Relaxed structures: P41212 Ti5Si4(001) on I-42d AgInTe2(001)

1 cell of Ti5Si4(001) on 1 of AgInTe2(001), with [010] along [100]; the film is strained by −2.7% and −2.7% in the plane and +1.4% along its normal. The learned potential PET-MAD placed the film on the substrate, for up to three pairs of terminations. DFT then relaxed up to 6 Å on each side of the interface, with the rest of the substrate held and the rest of the film rigid, and the same atoms of each slab alone.

The interface (7 Ag, 7 In, 16 Si, 14 Te and 20 Ti atoms), relaxed in r2SCAN+rVV10:
64
Lattice="6.4964 0 0 0 6.4964 0 0 0 48" pbc="T T F"
Te 4.595 5.431 7.301
Ag 4.149 3.596 9.165
In 5.988 6.089 9.463
Te 1.646 4.731 10.606
Te 4.761 1.645 10.924
In 0.046 3.262 12.394
Ag 3.062 6.338 12.363
Te 1.624 1.596 13.959
Te 4.872 4.9 13.959
Ag 0 0 15.545
In 3.248 3.248 15.545
Te 4.9 1.624 17.131
Te 1.596 4.872 17.131
In 3.248 0 18.718
Ag 0 3.248 18.718
Te 1.624 1.652 20.304
Te 4.872 4.845 20.304
In 0 0 21.89
Ag 3.248 3.248 21.89
Te 4.845 1.624 23.477
Te 1.652 4.872 23.477
Ag 3.197 0.187 25.144
In 0.118 3.154 25.12
Te 4.386 4.441 26.383
Te 1.048 0.984 26.771
In 3.958 1.591 27.553
Te 1.24 4.269 28.005
Ti 3.693 4.163 29.014
Ag 5.739 6.258 29.055
Ti 1.458 2.003 29.532
Si 3.25 0.018 29.808
Si 6.049 3.747 30.124
Ti 4.599 1.931 30.507
Ti 1.399 5.234 30.653
Si 0.145 0.728 31.314
Si 2.768 3.307 31.337
Ti 4.677 5.215 31.743
Ti 2.553 0.861 32.138
Ti 0.443 2.996 32.574
Si 4.968 1.042 32.923
Si 2.365 4.911 33.057
Ti 3.705 2.974 33.702
Ti 0.462 6.266 33.658
Si 5.599 4.33 34.295
Si 1.727 1.707 34.443
Ti 3.666 6.263 34.822
Ti 5.782 1.878 35.227
Ti 1.422 4.024 35.625
Si 5.981 5.944 35.991
Si 3.336 2.08 36.154
Ti 4.703 3.964 36.717
Ti 1.412 0.708 36.761
Si 2.759 5.31 37.392
Si 0.151 2.723 37.508
Ti 4.715 0.736 37.842
Ti 0.319 5.135 38.295
Ti 2.441 3.017 38.812
Si 0.551 1.097 39.126
Si 4.355 4.889 39.067
Ti 2.424 6.216 39.816
Ti 5.712 3.041 39.877
Si 3.9 1.537 40.397
Ti 5.686 6.234 40.669
Si 1.02 4.443 40.77

The slab of I-42d AgInTe2(001) alone (7 Ag, 7 In and 14 Te atoms), relaxed in r2SCAN+rVV10:
28
Lattice="6.4964 0 0 0 6.4964 0 0 0 35.84" pbc="T T F"
Te 4.595 5.431 6.508
Ag 4.149 3.596 8.372
In 5.988 6.089 8.669
Te 1.646 4.731 9.813
Te 4.761 1.645 10.131
In 0.046 3.262 11.601
Ag 3.062 6.338 11.57
Te 1.624 1.596 13.166
Te 4.872 4.9 13.166
Ag 0 0 14.752
In 3.248 3.248 14.752
Te 4.9 1.624 16.338
Te 1.596 4.872 16.338
In 3.248 0 17.925
Ag 0 3.248 17.925
Te 1.624 1.652 19.511
Te 4.872 4.845 19.511
In 0 0 21.097
Ag 3.248 3.248 21.097
Te 4.845 1.624 22.684
Te 1.652 4.872 22.684
Ag 3.107 0.159 24.302
In 0.021 3.201 24.254
Te 4.896 4.96 25.734
Te 1.49 1.597 26.034
In 2.817 3.756 27.209
Ag 0.345 5.615 27.482
Te 2.211 5.213 29.328

The strained slab of P41212 Ti5Si4(001) alone (16 Si and 20 Ti atoms), relaxed in r2SCAN+rVV10:
36
Lattice="6.4964 0 0 0 6.4964 0 0 0 25.6" pbc="T T F"
Ti 3.601 4.144 6.976
Si 3.209 0.105 7.413
Ti 1.475 2.061 7.6
Si 6.06 3.795 7.686
Ti 4.589 1.937 8.353
Ti 1.38 5.223 8.456
Si 0.086 0.672 9.129
Si 2.799 3.345 9.22
Ti 4.653 5.242 9.408
Ti 2.532 0.867 9.95
Ti 0.447 2.979 10.399
Si 4.952 1.038 10.75
Si 2.373 4.929 10.89
Ti 0.46 6.269 11.487
Ti 3.714 2.983 11.555
Si 5.617 4.329 12.126
Si 1.735 1.702 12.27
Ti 3.673 6.263 12.654
Ti 5.79 1.878 13.059
Ti 1.429 4.023 13.457
Si 5.988 5.944 13.823
Si 3.343 2.079 13.986
Ti 4.71 3.963 14.549
Ti 1.419 0.708 14.593
Si 2.766 5.309 15.224
Si 0.158 2.722 15.34
Ti 4.722 0.735 15.674
Ti 0.326 5.135 16.127
Ti 2.449 3.016 16.644
Si 4.362 4.888 16.899
Si 0.558 1.096 16.958
Ti 2.431 6.215 17.649
Ti 5.72 3.041 17.709
Si 3.907 1.536 18.229
Ti 5.693 6.234 18.502
Si 1.028 4.442 18.602

The interface (7 Ag, 7 In, 16 Si, 14 Te and 20 Ti atoms), relaxed in r2SCAN+rVV10:
64
Lattice="6.4964 0 0 0 6.4964 0 0 0 48" pbc="T T F"
Te 4.595 5.431 6.941
Ag 4.149 3.596 8.805
In 5.988 6.089 9.102
Te 1.646 4.731 10.246
Te 4.761 1.645 10.564
In 0.046 3.262 12.034
Ag 3.062 6.338 12.003
Te 1.624 1.596 13.598
Te 4.872 4.9 13.598
Ag 0 0 15.185
In 3.248 3.248 15.185
Te 4.9 1.624 16.771
Te 1.596 4.872 16.771
In 3.248 0 18.358
Ag 0 3.248 18.358
Te 1.624 1.652 19.944
Te 4.872 4.845 19.944
In 0 0 21.53
Ag 3.248 3.248 21.53
Te 4.845 1.624 23.116
Te 1.652 4.872 23.116
In 0.004 3.288 24.676
Ag 3.608 6.215 24.756
Te 1.577 1.371 25.869
Te 4.953 4.617 26.635
Ag 5.925 0.568 27.545
In 3.147 2.526 27.94
Te 2.083 5.445 28.754
Si 5.97 2.394 29.202
Ti 6.14 4.987 29.787
Ti 4.072 0.67 29.877
Ti 1.727 2.925 30.524
Si 3.865 4.785 30.756
Si 6.443 0.893 30.929
Ti 1.827 6.027 31.51
Ti 5.045 2.821 31.578
Si 3.104 1.518 32.158
Si 0.438 4.21 32.254
Ti 5.058 6.153 32.703
Ti 2.905 3.967 33.028
Ti 0.792 1.863 33.458
Si 2.742 6.4 33.853
Si 5.36 3.799 33.988
Ti 4.013 1.901 34.571
Ti 0.802 5.142 34.611
Si 5.951 0.545 35.216
Si 2.077 3.155 35.368
Ti 4.017 5.114 35.741
Ti 1.899 0.737 36.137
Ti 6.264 2.864 36.547
Si 4.341 0.948 36.903
Si 1.68 4.772 37.049
Ti 3.072 2.855 37.714
Ti 6.303 6.157 37.66
Si 4.978 4.206 38.34
Si 1.078 1.595 38.454
Ti 3.039 6.142 38.666
Ti 5.169 1.792 39.237
Ti 0.807 3.94 39.556
Si 2.749 1.82 40.148
Si 5.24 5.847 40.073
Ti 4.044 3.794 40.713
Ti 0.658 0.661 40.776
Si 2.301 5.421 41.089

The strained slab of P41212 Ti5Si4(001) alone (16 Si and 20 Ti atoms), relaxed in r2SCAN+rVV10:
36
Lattice="6.4964 0 0 0 6.4964 0 0 0 25.6" pbc="T T F"
Si 5.955 2.369 6.832
Ti 4.088 0.704 7.564
Ti 6.199 4.974 7.6
Si 3.761 4.762 8.23
Ti 1.684 2.856 8.323
Si 6.45 0.878 8.574
Ti 1.858 6.021 9.185
Ti 5.053 2.854 9.251
Si 3.152 1.497 9.852
Si 0.456 4.222 9.97
Ti 5.061 6.105 10.338
Ti 2.932 3.954 10.713
Ti 0.813 1.852 11.141
Si 2.762 6.381 11.537
Si 5.372 3.791 11.674
Ti 4.032 1.884 12.257
Ti 0.82 5.13 12.313
Si 5.97 0.532 12.902
Si 2.097 3.142 13.054
Ti 4.036 5.101 13.427
Ti 1.918 0.724 13.823
Ti 6.284 2.851 14.233
Si 4.361 0.935 14.589
Si 1.7 4.759 14.735
Ti 6.322 6.145 15.346
Ti 3.091 2.842 15.4
Si 4.997 4.193 16.026
Si 1.097 1.582 16.14
Ti 3.058 6.129 16.352
Ti 5.188 1.779 16.923
Ti 0.826 3.927 17.241
Si 2.768 1.807 17.834
Si 5.259 5.834 17.759
Ti 4.064 3.781 18.399
Ti 0.677 0.648 18.462
Si 2.32 5.408 18.775

The interface (7 Ag, 7 In, 16 Si, 14 Te and 20 Ti atoms), relaxed in r2SCAN+rVV10:
64
Lattice="6.4964 0 0 0 6.4964 0 0 0 48" pbc="T T F"
Te 4.595 5.431 7.016
Ag 4.149 3.596 8.879
In 5.988 6.089 9.177
Te 1.646 4.731 10.32
Te 4.761 1.645 10.639
In 0.046 3.262 12.109
Ag 3.062 6.338 12.078
Te 1.624 1.596 13.673
Te 4.872 4.9 13.673
Ag 0 0 15.259
In 3.248 3.248 15.259
Te 4.9 1.624 16.846
Te 1.596 4.872 16.846
In 3.248 0 18.432
Ag 0 3.248 18.432
Te 1.624 1.652 20.018
Te 4.872 4.845 20.018
In 0 0 21.605
Ag 3.248 3.248 21.605
Te 4.845 1.624 23.191
Te 1.652 4.872 23.191
Ag 3.054 0.193 24.738
In 0.067 3.211 24.803
Te 4.864 5.047 26.122
Te 1.304 1.346 26.554
In 4.29 2.887 27.831
Te 1.694 4.626 27.782
Ag 5.89 0.064 28.676
Ti 1.78 2.279 29.288
Si 6.266 4.085 29.514
Si 3.548 0.416 29.829
Ti 1.757 5.453 30.326
Ti 5.019 2.215 30.421
Si 0.517 0.964 31.056
Si 3.107 3.583 31.122
Ti 4.996 5.514 31.459
Ti 0.64 3.386 31.873
Ti 2.755 1.289 32.379
Si 0.808 5.795 32.684
Si 4.691 3.211 32.81
Ti 6.034 1.3 33.398
Ti 2.744 4.54 33.47
Si 4.107 6.434 34.048
Si 1.462 2.573 34.206
Ti 6.014 4.51 34.57
Ti 1.649 0.126 34.983
Ti 3.791 2.262 35.378
Si 5.716 0.323 35.757
Si 1.848 4.176 35.909
Ti 0.484 2.249 36.53
Ti 3.732 5.543 36.462
Si 5.088 3.603 37.125
Si 2.496 0.989 37.264
Ti 0.529 5.547 37.624
Ti 4.907 1.174 38.069
Ti 2.801 3.286 38.551
Si 4.662 5.201 38.794
Si 0.857 1.362 38.894
Ti 2.843 0.085 39.637
Ti 6.045 3.3 39.558
Si 1.398 4.726 40.266
Ti 5.977 6.463 40.436
Si 4.229 1.936 40.571
Ti 3.848 4.398 41.034

The strained slab of P41212 Ti5Si4(001) alone (16 Si and 20 Ti atoms), relaxed in r2SCAN+rVV10:
36
Lattice="6.4964 0 0 0 6.4964 0 0 0 25.6" pbc="T T F"
Si 6.476 4.085 6.906
Ti 1.816 2.292 7.061
Si 3.602 0.489 7.314
Ti 1.798 5.452 7.841
Ti 5.091 2.31 7.901
Si 0.459 0.911 8.608
Si 3.155 3.619 8.697
Ti 5.061 5.478 8.894
Ti 0.685 3.366 9.441
Ti 2.765 1.296 9.923
Si 0.85 5.79 10.226
Si 4.737 3.206 10.353
Ti 6.072 1.3 10.98
Ti 2.786 4.544 11.035
Si 4.137 6.443 11.603
Si 1.498 2.574 11.766
Ti 6.059 4.51 12.119
Ti 1.68 0.125 12.546
Ti 3.822 2.26 12.941
Si 5.747 0.322 13.321
Si 1.879 4.174 13.473
Ti 3.763 5.541 14.025
Ti 0.515 2.248 14.094
Si 5.119 3.602 14.688
Si 2.527 0.987 14.828
Ti 0.56 5.545 15.187
Ti 4.938 1.172 15.632
Ti 2.832 3.284 16.114
Si 4.693 5.2 16.357
Si 0.888 1.36 16.457
Ti 6.076 3.299 17.121
Ti 2.874 0.083 17.201
Si 1.429 4.725 17.83
Ti 6.008 6.462 18
Si 4.26 1.934 18.135
Ti 3.879 4.396 18.598
